Relaxed structures from a DFT study of interstitial H at the coincidence interface of Si-terminated CoSi2(111) with two sheets of graphene

They can include metastable forms and reference structures, such as a clean host or a free molecule. Learned potentials proposed many of the starting structures, and made any amorphous part.

A periodic cell (Co32HSi64), relaxed in r2SCAN+rVV10:
97
Lattice="10.6141 0 0 0 10.6141 0 0 0 10.6141" pbc="T T T"
Co 0.066 0.002 0.009
H 1.517 0.007 0.01
Co 5.243 0.003 0.01
Co 7.929 2.639 0.011
Co 2.6 2.673 0.009
Co 5.268 5.311 0.01
Co 10.556 5.31 0.011
Co 2.601 7.948 0.01
Co 7.93 7.98 0.01
Si 3.925 1.336 1.342
Si 6.587 1.323 1.331
Si 9.266 1.326 1.334
Si 1.273 3.999 1.343
Si 3.939 3.985 1.336
Si 6.59 3.978 1.333
Si 9.235 3.982 1.337
Si 1.274 6.622 1.338
Si 3.937 6.636 1.339
Si 6.593 6.643 1.329
Si 9.233 6.638 1.342
Si 3.927 9.285 1.338
Si 6.586 9.297 1.335
Si 9.268 9.295 1.329
Si 1.299 1.401 1.408
Si 1.298 9.22 1.412
Co 7.928 0.003 2.647
Co 2.601 0.003 2.679
Co 5.261 2.652 2.659
Co 10.554 2.674 2.682
Co 2.609 5.311 2.666
Co 7.903 5.31 2.662
Co 10.554 7.946 2.682
Co 5.261 7.968 2.659
Si 1.273 1.336 4.006
Si 3.939 1.328 3.992
Si 6.591 1.327 3.985
Si 9.235 1.329 3.99
Si 1.28 3.987 3.995
Si 3.935 3.984 3.99
Si 6.582 3.979 3.986
Si 9.226 3.993 4
Si 1.279 6.633 3.998
Si 3.937 6.637 3.986
Si 6.58 6.641 3.99
Si 9.227 6.628 3.996
Si 1.275 9.285 4.002
Si 3.938 9.292 3.996
Si 6.592 9.294 3.98
Si 9.234 9.291 3.994
Co 5.268 0.003 5.318
Co 10.557 0.003 5.317
Co 2.61 2.66 5.317
Co 7.904 2.654 5.317
Co 5.259 5.31 5.317
Co 10.562 5.31 5.317
Co 2.61 7.961 5.317
Co 7.903 7.966 5.317
Si 1.275 1.331 6.628
Si 3.937 1.334 6.642
Si 9.235 1.335 6.644
Si 1.28 3.992 6.64
Si 3.937 3.979 6.644
Si 6.58 3.984 6.648
Si 9.228 3.988 6.635
Si 1.281 6.628 6.636
Si 3.936 6.642 6.648
Si 6.582 6.637 6.644
Si 9.226 6.633 6.639
Si 1.273 9.289 6.632
Si 3.939 9.286 6.638
Si 9.236 9.286 6.64
Si 6.593 1.321 6.651
Si 6.592 9.299 6.654
Co 2.602 0.003 7.954
Co 7.931 0.003 7.989
Co 5.262 2.652 7.975
Co 10.555 2.675 7.953
Co 2.61 5.311 7.968
Co 7.903 5.31 7.973
Co 10.554 7.946 7.953
Co 5.262 7.968 7.975
Si 1.299 1.404 9.227
Si 1.3 9.216 9.222
Si 3.926 1.331 9.292
Si 6.586 1.328 9.303
Si 9.268 1.323 9.302
Si 1.274 3.996 9.292
Si 3.938 3.99 9.298
Si 6.593 3.973 9.302
Si 9.234 3.988 9.297
Si 1.273 6.625 9.296
Si 3.939 6.631 9.294
Si 6.591 6.648 9.306
Si 9.235 6.633 9.293
Si 3.925 9.29 9.296
Si 6.588 9.293 9.3
Si 9.267 9.297 9.306

A periodic cell (C84Co36Si72), relaxed in r2SCAN+rVV10 with the first 69 atoms held:
192
Lattice="5.6295 9.7506 0 -11.259 0 0 0 0 20.6422" pbc="T T T"
C -9.938 0.454 15.361
C -2.432 0.453 15.366
C -4.844 0.918 15.366
C -1.091 0.918 15.361
C -7.257 1.382 15.364
C -3.504 1.382 15.369
C -9.669 1.847 15.358
C -5.916 1.847 15.364
C -8.33 2.31 15.364
C -0.823 2.311 15.358
C -3.235 2.775 15.366
C 0.518 2.775 15.361
C -5.648 3.239 15.358
C -1.894 3.239 15.364
C -8.061 3.704 15.366
C -4.308 3.704 15.361
C -6.72 4.168 15.361
C 0.786 4.168 15.366
C -1.627 4.632 15.364
C 2.126 4.632 15.369
C -4.04 5.097 15.358
C -0.287 5.098 15.364
C -6.453 5.561 15.358
C -2.7 5.56 15.364
C -5.112 6.025 15.361
C 2.394 6.025 15.366
C -0.019 6.489 15.358
C 3.735 6.489 15.364
C -2.432 6.954 15.366
C 1.321 6.954 15.361
C -4.844 7.419 15.366
C -1.091 7.418 15.361
C -3.504 7.883 15.369
C 4.002 7.883 15.364
C -5.916 8.348 15.364
C 1.59 8.347 15.358
C -0.823 8.811 15.358
C 2.929 8.811 15.364
C -3.235 9.275 15.366
C 0.518 9.275 15.361
C -1.894 9.74 15.364
C 5.611 9.74 15.358
Si -9.134 0.296 18.769
Si -5.378 0.3 18.769
Si -1.629 0.3 18.769
Si -3.504 3.547 18.769
Si 0.252 3.55 18.769
Si -7.258 3.551 18.769
Si -5.378 6.8 18.769
Si -1.629 6.801 18.769
Si 2.125 6.797 18.769
Co -9.133 2.464 19.424
Co -5.382 2.466 19.424
Co -1.626 2.467 19.424
Co -7.255 5.717 19.424
Co -3.503 5.714 19.424
Co 0.248 5.716 19.424
Co -5.382 8.966 19.424
Co -1.626 8.967 19.424
Co 2.126 8.964 19.424
Si -7.257 1.382 20.189
Si -3.504 1.382 20.186
Si 0.249 1.382 20.189
Si -5.38 4.632 20.189
Si -1.627 4.632 20.189
Si 2.126 4.632 20.186
Si -3.504 7.883 20.186
Si 0.249 7.883 20.189
Si 4.002 7.883 20.189
Si -9.134 2.462 1.067
Si -5.381 2.463 1.067
Si -1.628 2.463 1.067
Si -7.258 5.713 1.067
Si -3.505 5.712 1.067
Si 0.248 5.713 1.067
Si -5.381 8.963 1.067
Si -1.628 8.963 1.067
Si 2.125 8.962 1.067
Co -7.257 1.38 1.845
Co -3.504 1.379 1.843
Co 0.25 1.38 1.844
Co -5.381 4.63 1.844
Co -1.628 4.629 1.845
Co 2.126 4.63 1.843
Co -3.503 7.88 1.842
Co 0.249 7.88 1.845
Co 4.002 7.88 1.845
Si -9.133 0.296 2.577
Si -5.38 0.296 2.577
Si -1.627 0.296 2.577
Si -7.257 3.547 2.577
Si -3.504 3.546 2.577
Si 0.249 3.546 2.577
Si -5.38 6.797 2.577
Si -1.628 6.796 2.577
Si 2.126 6.796 2.577
Si -7.27 1.365 4.146
Si -3.517 1.365 4.145
Si 0.236 1.365 4.146
Si -5.394 4.615 4.146
Si -1.641 4.615 4.146
Si 2.112 4.616 4.145
Si -3.517 7.865 4.145
Si 0.236 7.866 4.146
Si 3.989 7.866 4.146
Co -9.146 0.281 4.879
Co -5.394 0.282 4.879
Co -1.641 0.282 4.879
Co -7.271 3.532 4.879
Co -3.518 3.531 4.878
Co 0.236 3.532 4.879
Co -5.393 6.782 4.878
Co -1.641 6.781 4.879
Co 2.113 6.782 4.878
Si -9.146 2.449 5.652
Si -5.393 2.449 5.652
Si -1.64 2.449 5.652
Si -7.269 5.699 5.652
Si -3.517 5.699 5.652
Si 0.237 5.699 5.652
Si -5.393 8.949 5.652
Si -1.64 8.949 5.652
Si 2.113 8.949 5.652
Si -9.146 0.28 7.18
Si -5.395 0.281 7.18
Si -1.641 0.279 7.18
Si -7.271 3.53 7.18
Si -3.517 3.53 7.18
Si 0.235 3.531 7.18
Si -5.394 6.781 7.18
Si -1.641 6.78 7.181
Si 2.112 6.78 7.18
Co -9.148 2.446 7.935
Co -5.395 2.446 7.935
Co -1.641 2.446 7.935
Co -7.271 5.696 7.935
Co -3.518 5.696 7.936
Co 0.235 5.696 7.936
Co -5.395 8.947 7.935
Co -1.641 8.946 7.936
Co 2.111 8.946 7.935
Si -7.271 1.363 8.591
Si -3.519 1.362 8.582
Si 0.235 1.363 8.584
Si -5.395 4.613 8.585
Si -1.642 4.613 8.591
Si 2.111 4.613 8.583
Si -3.519 7.863 8.583
Si 0.235 7.863 8.585
Si 3.988 7.863 8.591
C -6.175 0.451 11.997
C -2.422 0.452 11.999
C -8.589 0.916 11.998
C -4.835 0.916 11.999
C -7.247 1.38 11.993
C 0.259 1.38 12.004
C -9.66 1.845 12.003
C -2.154 1.845 12.001
C -4.567 2.309 12
C -0.814 2.309 12.003
C -6.979 2.774 11.997
C -3.227 2.773 11.999
C -5.639 3.237 12.003
C 1.867 3.237 12
C -8.051 3.702 11.999
C -0.545 3.701 11.997
C -2.959 4.166 11.998
C 0.795 4.166 11.999
C -5.371 4.63 12.004
C -1.618 4.63 11.993
C -7.783 5.095 12
C -4.03 5.095 12.003
C -6.444 5.559 12.003
C 1.062 5.559 12
C -1.349 6.024 11.997
C 2.403 6.023 11.999
C -3.762 6.487 12
C -0.009 6.487 12.003
C -6.175 6.951 11.997
C -2.422 6.952 11.999
C -4.835 7.416 11.999
C 2.671 7.416 11.998
C 0.259 7.881 12.004
C 4.012 7.88 11.993
C -2.154 8.345 12
C 1.599 8.345 12.003
C -4.567 8.809 12
C -0.814 8.809 12.002
C -3.227 9.274 11.999
C 4.28 9.274 11.997
C 1.868 9.737 12
C 5.62 9.737 12.003

A periodic cell (C84Co36HSi72), relaxed in r2SCAN+rVV10 with the first 69 atoms held:
193
Lattice="5.6295 9.7506 0 -11.259 0 0 0 0 20.6422" pbc="T T T"
C -9.938 0.454 15.361
C -2.432 0.453 15.366
C -4.844 0.918 15.366
C -1.091 0.918 15.361
C -7.257 1.382 15.364
C -3.504 1.382 15.369
C -9.669 1.847 15.358
C -5.916 1.847 15.364
C -8.33 2.31 15.364
C -0.823 2.311 15.358
C -3.235 2.775 15.366
C 0.517 2.775 15.361
C -5.648 3.239 15.358
C -1.894 3.239 15.364
C -8.061 3.704 15.366
C -4.308 3.704 15.361
C -6.72 4.168 15.361
C 0.786 4.169 15.366
C -1.627 4.632 15.364
C 2.126 4.632 15.369
C -4.04 5.097 15.358
C -0.287 5.098 15.364
C -6.452 5.561 15.358
C -2.7 5.56 15.364
C -5.112 6.025 15.361
C 2.394 6.025 15.366
C -0.019 6.489 15.358
C 3.735 6.489 15.364
C -2.432 6.954 15.366
C 1.321 6.954 15.361
C -4.844 7.419 15.366
C -1.091 7.419 15.361
C -3.504 7.883 15.369
C 4.002 7.883 15.364
C -5.916 8.348 15.364
C 1.59 8.347 15.358
C -0.823 8.812 15.358
C 2.929 8.811 15.364
C -3.236 9.276 15.366
C 0.517 9.275 15.361
C -1.895 9.74 15.364
C 5.611 9.74 15.358
Si -9.134 0.296 18.769
Si -5.378 0.299 18.769
Si -1.629 0.3 18.769
Si -3.504 3.547 18.769
Si 0.252 3.55 18.769
Si -7.258 3.551 18.769
Si -5.378 6.8 18.769
Si -1.629 6.801 18.769
Si 2.125 6.797 18.769
Co -9.133 2.464 19.424
Co -5.382 2.466 19.424
Co -1.626 2.467 19.424
Co -7.255 5.717 19.424
Co -3.503 5.714 19.424
Co 0.248 5.716 19.424
Co -5.382 8.966 19.424
Co -1.626 8.968 19.424
Co 2.126 8.964 19.424
Si -7.257 1.382 20.189
Si -3.504 1.382 20.186
Si 0.249 1.382 20.189
Si -5.38 4.632 20.189
Si -1.627 4.632 20.189
Si 2.126 4.632 20.186
Si -3.504 7.883 20.186
Si 0.249 7.883 20.189
Si 4.002 7.883 20.189
Si -9.134 2.462 1.067
Si -5.381 2.463 1.068
Si -1.63 2.463 1.068
Si -7.256 5.714 1.067
Si -3.505 5.713 1.07
Si 0.247 5.714 1.068
Si -5.382 8.962 1.068
Si -1.628 8.962 1.068
Si 2.124 8.963 1.069
Co -7.256 1.379 1.84
Co -3.504 1.38 1.844
Co 0.248 1.379 1.84
Co -5.38 4.63 1.845
Co -1.628 4.63 1.842
Co 2.126 4.631 1.838
Co -3.504 7.879 1.843
Co 0.248 7.88 1.846
Co 4.002 7.88 1.846
Si -9.133 0.296 2.574
Si -5.381 0.296 2.579
Si -1.628 0.296 2.576
Si -7.257 3.546 2.574
Si -3.504 3.546 2.586
Si 0.25 3.546 2.57
Si -5.381 6.796 2.584
Si -1.629 6.795 2.585
Si 2.125 6.796 2.575
Si -7.269 1.366 4.139
Si -3.517 1.373 4.148
Si 0.238 1.364 4.14
Si -5.39 4.617 4.147
Si -1.641 4.618 4.141
Si 2.116 4.616 4.139
Si -3.515 7.865 4.145
Si 0.231 7.865 4.149
Si 3.995 7.864 4.149
Co -9.144 0.281 4.872
Co -5.396 0.285 4.879
Co -1.639 0.284 4.875
Co -7.267 3.532 4.872
Co -3.515 3.542 4.889
Co 0.238 3.533 4.865
Co -5.386 6.78 4.888
Co -1.647 6.778 4.888
Co 2.113 6.782 4.874
Si -9.143 2.449 5.64
Si 2.113 8.951 5.648
Si -5.392 2.451 5.656
Si -1.637 2.451 5.652
Si -7.267 5.699 5.651
Si -3.519 5.702 5.688
Si 0.237 5.698 5.651
Si -1.64 8.95 5.655
Si -5.39 8.95 5.652
Si -9.148 0.287 7.17
Si -5.398 0.285 7.182
Si -1.64 0.288 7.176
Si -7.275 3.531 7.169
Si -3.513 3.532 7.179
Si 0.258 3.52 7.153
Si -5.382 6.776 7.191
Si -1.638 6.779 7.178
Si 2.108 6.78 7.175
Co -9.142 2.445 7.924
Co -5.389 2.454 7.944
Co -1.637 2.46 7.939
Co -7.273 5.702 7.934
Co 0.227 5.69 7.938
Co -5.399 8.949 7.936
Co -1.642 8.94 7.943
Co 2.112 8.948 7.929
Co -3.516 5.698 8.033
Si -7.273 1.365 8.599
Si -3.512 1.36 8.577
Si 0.239 1.366 8.587
Si -5.435 4.604 8.579
Si -1.602 4.593 8.596
Si 2.112 4.611 8.584
Si -3.528 7.907 8.576
Si 0.243 7.862 8.58
Si 3.979 7.87 8.591
H -2.901 5.347 9.444
C -6.259 0.394 12.004
C -2.507 0.394 12.007
C -8.673 0.859 12.005
C -4.919 0.858 12.005
C -7.332 1.323 12.001
C 0.174 1.323 12.014
C -9.744 1.788 12.012
C -2.238 1.788 12.012
C -4.652 2.251 12.011
C -0.898 2.252 12.016
C -7.063 2.717 12.006
C -3.311 2.716 12.013
C -5.724 3.179 12.014
C 1.783 3.18 12.009
C -8.136 3.645 12.007
C -0.629 3.643 12.013
C -3.043 4.109 12.018
C 0.71 4.108 12.01
C -5.456 4.573 12.017
C -1.702 4.573 12.013
C -7.868 5.038 12.009
C -4.115 5.037 12.023
C -6.528 5.502 12.014
C 0.978 5.502 12.009
C -1.433 5.967 12.013
C 2.318 5.966 12.005
C -3.847 6.431 12.019
C -0.094 6.43 12.012
C -6.259 6.894 12.008
C -2.506 6.895 12.015
C -4.92 7.359 12.012
C 2.586 7.359 12.002
C 0.174 7.823 12.01
C 3.927 7.823 12
C -2.238 8.289 12.011
C 1.515 8.288 12.007
C -4.652 8.752 12.011
C -0.899 8.752 12.01
C -3.311 9.217 12.009
C 4.196 9.217 12.005
C 1.783 9.68 12.006
C 5.535 9.68 12.012

A periodic cell (C84Co36HSi72), relaxed in r2SCAN+rVV10 with the first 69 atoms held:
193
Lattice="5.6295 9.7506 0 -11.259 0 0 0 0 20.6422" pbc="T T T"
C -9.938 0.454 15.361
C -2.432 0.453 15.366
C -4.844 0.918 15.366
C -1.091 0.918 15.361
C -7.257 1.382 15.364
C -3.504 1.382 15.369
C -9.669 1.847 15.358
C -5.916 1.847 15.364
C -8.33 2.31 15.364
C -0.823 2.311 15.358
C -3.235 2.775 15.366
C 0.517 2.775 15.361
C -5.648 3.239 15.358
C -1.894 3.239 15.364
C -8.061 3.704 15.366
C -4.308 3.704 15.361
C -6.72 4.168 15.361
C 0.786 4.169 15.366
C -1.627 4.632 15.364
C 2.126 4.632 15.369
C -4.04 5.097 15.358
C -0.287 5.098 15.364
C -6.452 5.561 15.358
C -2.7 5.56 15.364
C -5.112 6.025 15.361
C 2.394 6.025 15.366
C -0.019 6.489 15.358
C 3.735 6.489 15.364
C -2.432 6.954 15.366
C 1.321 6.954 15.361
C -4.844 7.419 15.366
C -1.091 7.419 15.361
C -3.504 7.883 15.369
C 4.002 7.883 15.364
C -5.916 8.348 15.364
C 1.59 8.347 15.358
C -0.823 8.812 15.358
C 2.929 8.811 15.364
C -3.236 9.276 15.366
C 0.517 9.275 15.361
C -1.895 9.74 15.364
C 5.611 9.74 15.358
Si -9.134 0.296 18.769
Si -5.378 0.299 18.769
Si -1.629 0.3 18.769
Si -3.504 3.547 18.769
Si 0.252 3.55 18.769
Si -7.258 3.551 18.769
Si -5.378 6.8 18.769
Si -1.629 6.801 18.769
Si 2.125 6.797 18.769
Co -9.133 2.464 19.424
Co -5.382 2.466 19.424
Co -1.626 2.467 19.424
Co -7.255 5.717 19.424
Co -3.503 5.714 19.424
Co 0.248 5.716 19.424
Co -5.382 8.966 19.424
Co -1.626 8.968 19.424
Co 2.126 8.964 19.424
Si -7.257 1.382 20.189
Si -3.504 1.382 20.186
Si 0.249 1.382 20.189
Si -5.38 4.632 20.189
Si -1.627 4.632 20.189
Si 2.126 4.632 20.186
Si -3.504 7.883 20.186
Si 0.249 7.883 20.189
Si 4.002 7.883 20.189
Si -9.135 2.462 1.068
Si -5.382 2.463 1.068
Si -1.63 2.464 1.069
Si -7.258 5.714 1.067
Si -3.505 5.714 1.068
Si 0.246 5.714 1.068
Si -5.381 8.965 1.068
Si -1.629 8.964 1.07
Si 2.123 8.965 1.068
Co -7.258 1.38 1.845
Co -3.506 1.381 1.844
Co 0.248 1.381 1.845
Co -5.38 4.63 1.84
Co -1.629 4.631 1.846
Co 2.124 4.63 1.838
Co -3.504 7.882 1.842
Co 0.248 7.881 1.841
Co 4.002 7.883 1.84
Si -9.135 0.297 2.584
Si -5.382 0.297 2.585
Si -1.629 0.298 2.576
Si -7.258 3.548 2.575
Si -3.505 3.547 2.579
Si 0.248 3.548 2.576
Si -5.381 6.798 2.574
Si -1.628 6.798 2.585
Si 2.125 6.797 2.57
Si -7.271 1.367 4.146
Si -3.524 1.367 4.147
Si 0.239 1.367 4.149
Si -5.394 4.619 4.139
Si -1.643 4.625 4.149
Si 2.113 4.617 4.139
Si -3.516 7.87 4.145
Si 0.234 7.871 4.141
Si 3.99 7.869 4.14
Co -9.141 0.282 4.888
Co -5.402 0.282 4.888
Co -1.643 0.285 4.875
Co -7.27 3.534 4.873
Co -3.521 3.538 4.88
Co 0.235 3.537 4.875
Co -5.392 6.786 4.872
Co -1.641 6.794 4.888
Co 2.112 6.785 4.866
Si -1.642 2.453 5.649
Si -7.269 5.702 5.641
Si -9.146 2.453 5.653
Si -5.395 2.453 5.657
Si -3.518 5.704 5.656
Si 0.238 5.705 5.652
Si -5.393 8.952 5.652
Si -1.644 8.955 5.687
Si 2.111 8.951 5.651
Si -9.136 0.279 7.191
Si -5.394 0.283 7.178
Si -1.648 0.282 7.176
Si -7.274 3.54 7.17
Si -3.523 3.538 7.183
Si 0.233 3.541 7.176
Si -5.401 6.785 7.17
Si -1.639 6.784 7.178
Si 2.133 6.773 7.154
Co -5.399 2.443 7.945
Co -9.155 2.451 7.937
Co -1.643 2.451 7.931
Co -7.267 5.698 7.925
Co -3.515 5.707 7.944
Co 0.237 5.713 7.938
Co 2.101 8.943 7.938
Co -5.399 8.956 7.936
Co -1.642 8.95 8.031
Si -7.284 1.409 8.587
Si -3.513 1.365 8.579
Si 0.224 1.372 8.586
Si -5.398 4.618 8.593
Si -1.638 4.613 8.587
Si 2.113 4.619 8.586
Si 0.271 7.845 8.589
Si -3.561 7.857 8.577
Si 3.986 7.865 8.594
H -1.029 8.594 9.442
C -3.816 0 12.014
C -0.064 0 12.007
C -6.229 0.464 12.019
C -2.476 0.465 12.005
C -8.643 0.929 12.007
C -4.889 0.929 12.014
C -7.301 1.394 12.005
C 0.205 1.393 12.006
C -9.714 1.858 12.007
C -2.208 1.858 12.004
C -4.621 2.322 12.008
C -0.868 2.322 12.005
C -7.033 2.787 12.005
C -3.281 2.787 12.003
C -5.693 3.25 12.009
C 1.814 3.25 12.004
C -8.105 3.715 12.004
C -0.599 3.714 12.001
C -3.013 4.179 12.002
C 0.741 4.179 12.004
C -5.425 4.644 12.009
C -1.672 4.644 11.999
C -7.837 5.109 12.007
C -4.084 5.108 12.009
C -6.498 5.573 12.01
C 1.008 5.572 12.011
C -1.403 6.037 12.012
C 2.349 6.037 12.008
C -3.816 6.5 12.012
C -0.063 6.5 12.02
C -6.229 6.964 12.005
C -2.476 6.965 12.018
C -4.889 7.429 12.009
C 2.617 7.43 12.008
C 0.205 7.894 12.029
C 3.957 7.894 12
C -2.208 8.359 12.027
C 1.546 8.358 12.02
C -4.622 8.822 12.01
C -0.868 8.823 12.034
C -3.281 9.287 12.014
C 4.226 9.287 12.002

A periodic cell (C84Co36HSi72), relaxed in r2SCAN+rVV10 with the first 69 atoms held:
193
Lattice="5.6295 9.7506 0 -11.259 0 0 0 0 20.6422" pbc="T T T"
C -9.938 0.454 15.361
C -2.432 0.453 15.366
C -4.844 0.918 15.366
C -1.091 0.918 15.361
C -7.257 1.382 15.364
C -3.504 1.382 15.369
C -9.669 1.847 15.358
C -5.916 1.847 15.364
C -8.33 2.31 15.364
C -0.823 2.311 15.358
C -3.235 2.775 15.366
C 0.517 2.775 15.361
C -5.648 3.239 15.358
C -1.894 3.239 15.364
C -8.061 3.704 15.366
C -4.308 3.704 15.361
C -6.72 4.168 15.361
C 0.786 4.169 15.366
C -1.627 4.632 15.364
C 2.126 4.632 15.369
C -4.04 5.097 15.358
C -0.287 5.098 15.364
C -6.452 5.561 15.358
C -2.7 5.56 15.364
C -5.112 6.025 15.361
C 2.394 6.025 15.366
C -0.019 6.489 15.358
C 3.735 6.489 15.364
C -2.432 6.954 15.366
C 1.321 6.954 15.361
C -4.844 7.419 15.366
C -1.091 7.419 15.361
C -3.504 7.883 15.369
C 4.002 7.883 15.364
C -5.916 8.348 15.364
C 1.59 8.347 15.358
C -0.823 8.812 15.358
C 2.929 8.811 15.364
C -3.236 9.276 15.366
C 0.517 9.275 15.361
C -1.895 9.74 15.364
C 5.611 9.74 15.358
Si -9.134 0.296 18.769
Si -5.378 0.299 18.769
Si -1.629 0.3 18.769
Si -3.504 3.547 18.769
Si 0.252 3.55 18.769
Si -7.258 3.551 18.769
Si -5.378 6.8 18.769
Si -1.629 6.801 18.769
Si 2.125 6.797 18.769
Co -9.133 2.464 19.424
Co -5.382 2.466 19.424
Co -1.626 2.467 19.424
Co -7.255 5.717 19.424
Co -3.503 5.714 19.424
Co 0.248 5.716 19.424
Co -5.382 8.966 19.424
Co -1.626 8.968 19.424
Co 2.126 8.964 19.424
Si -7.257 1.382 20.189
Si -3.504 1.382 20.186
Si 0.249 1.382 20.189
Si -5.38 4.632 20.189
Si -1.627 4.632 20.189
Si 2.126 4.632 20.186
Si -3.504 7.883 20.186
Si 0.249 7.883 20.189
Si 4.002 7.883 20.189
Si -9.135 2.462 1.068
Si -5.383 2.463 1.069
Si -1.628 2.462 1.068
Si -7.257 5.714 1.068
Si -3.506 5.712 1.068
Si 0.248 5.713 1.067
Si -5.382 8.963 1.07
Si -1.629 8.965 1.068
Si 2.126 8.964 1.068
Co -7.259 1.38 1.846
Co -3.504 1.38 1.843
Co 0.248 1.379 1.844
Co -5.381 4.63 1.845
Co -1.629 4.629 1.84
Co 2.126 4.629 1.838
Co -3.505 7.88 1.839
Co 0.249 7.882 1.84
Co 4.002 7.881 1.845
Si -9.135 0.295 2.585
Si -5.381 0.297 2.576
Si -1.628 0.297 2.584
Si -7.258 3.547 2.579
Si -3.505 3.546 2.576
Si 0.249 3.547 2.574
Si -5.38 6.797 2.585
Si -1.628 6.797 2.57
Si 2.125 6.796 2.574
Si -7.276 1.365 4.149
Si -3.512 1.364 4.148
Si 0.237 1.365 4.147
Si -5.394 4.623 4.149
Si -1.639 4.615 4.14
Si 2.113 4.617 4.138
Si -3.518 7.868 4.14
Si 0.239 7.867 4.14
Si 3.992 7.868 4.146
Co -9.153 0.278 4.888
Co -5.394 0.283 4.875
Co -1.634 0.279 4.888
Co -7.273 3.535 4.88
Co -3.516 3.534 4.875
Co 0.238 3.531 4.872
Co -5.392 6.792 4.888
Co -1.639 6.783 4.865
Co 2.116 6.783 4.872
Si -5.393 2.451 5.65
Si 0.239 5.699 5.641
Si -1.638 2.45 5.653
Si -9.147 2.45 5.656
Si -7.27 5.702 5.656
Si -3.514 5.702 5.651
Si -1.64 8.948 5.651
Si 2.114 8.95 5.652
Si -5.395 8.952 5.688
Si -9.144 0.279 7.178
Si -5.399 0.28 7.176
Si -1.629 0.274 7.191
Si -7.275 3.534 7.182
Si -3.517 3.537 7.176
Si 0.234 3.537 7.17
Si -5.391 6.782 7.178
Si -1.619 6.769 7.154
Si 2.108 6.781 7.17
Co -9.15 2.44 7.944
Co -5.395 2.448 7.931
Co -1.646 2.448 7.937
Co -7.265 5.703 7.944
Co -3.515 5.709 7.937
Co 0.24 5.695 7.925
Co -1.649 8.94 7.937
Co 2.108 8.952 7.936
Co -5.394 8.947 8.032
Si -7.265 1.362 8.588
Si -3.526 1.369 8.584
Si 0.225 1.405 8.58
Si -5.389 4.61 8.581
Si -1.639 4.616 8.594
Si 2.11 4.615 8.591
Si -3.479 7.842 8.585
Si 0.235 7.861 8.587
Si 3.947 7.853 8.586
H -4.778 8.587 9.442
C -6.263 0.428 12.004
C -2.511 0.43 12.005
C -8.677 0.894 12.012
C -4.923 0.893 12.002
C -7.336 1.358 12.001
C 0.17 1.358 12.017
C -9.748 1.823 12.015
C -2.242 1.823 12.006
C -4.656 2.286 12.003
C -0.903 2.287 12.01
C -7.067 2.752 12.001
C -3.315 2.751 12.002
C -5.728 3.214 12.006
C 1.779 3.215 12.006
C -8.14 3.68 12.003
C -0.634 3.679 12.002
C -3.047 4.144 12.002
C 0.706 4.144 12.003
C -5.459 4.608 12.009
C -1.706 4.608 11.998
C -7.872 5.073 12.005
C -4.119 5.072 12.011
C -6.532 5.537 12.01
C 0.974 5.537 12.004
C -1.438 6.002 12.005
C 2.314 6.001 12.003
C -3.85 6.465 12.017
C -0.098 6.465 12.008
C -6.263 6.929 12.011
C -2.51 6.93 12.014
C -4.923 7.393 12.023
C 2.582 7.394 12.002
C 0.17 7.858 12.009
C 3.923 7.858 12.003
C -2.242 8.323 12.018
C 1.511 8.323 12.006
C -4.655 8.787 12.032
C -0.902 8.787 12.012
C -3.315 9.251 12.023
C 4.192 9.252 12.009
C 1.779 9.715 12.004
C 5.531 9.715 12.024
